Relaxed crystal structures

B2O3 (R3m), relaxed in r2SCAN:
{"group": "R3m", "cell": {"a": 14.628, "c": 3.462}, "sites": [["B", "18c", 0.2698, 0.3688, 0.5], ["O", "18c", 0.2388, 0.2766, 0.6927], ["O", "9b", 0.2035, 0.407, 0.4345]]}

B2O3 (Pc), relaxed in r2SCAN:
{"group": "Pc", "cell": {"a": 4.525, "b": 4.855, "c": 11.158, "beta": 100.76}, "sites": [["B", "2a", 0.6372, 0.6515, 0.1772], ["B", "2a", 0.218, 0.5017, 0.0309], ["B", "2a", 0.521, 0.872, 0.9836], ["B", "2a", 0.7957, 0.2506, 0.8974], ["O", "2a", -0.0114, 0.3179, 0.0027], ["O", "2a", 0.5697, 0.0633, 0.9006], ["O", "2a", 0.8134, 0.6297, 0.2898], ["O", "2a", 0.2749, 0.7024, 0.9516], ["O", "2a", 0.708, 0.8408, 0.095], ["O", "2a", 0.3971, 0.478, 0.1442]]}

B2O3 (P2), relaxed in r2SCAN:
{"group": "P2", "cell": {"a": 4.744, "b": 4.64, "c": 11.134, "beta": 98.97}, "sites": [["B", "2e", 0.4886, 0.5582, 0.3892], ["B", "2e", 0.3003, 0.2023, 0.245], ["B", "2e", 0.6461, 0.5356, 0.1967], ["B", "2e", 0.9712, 0.8728, 0.1095], ["O", "2e", 0.1039, -0.0105, 0.2158], ["O", "2e", 0.8011, 0.6345, 0.1126], ["O", "2e", 0.4786, 0.2954, 0.1669], ["O", "2e", 0.6463, 0.6712, 0.3065], ["O", "2e", 0.3121, 0.3265, 0.3574], ["O", "1d", 0.5, 0.6811, 0.5], ["O", "1a", 0, 0.9868, 0]]}
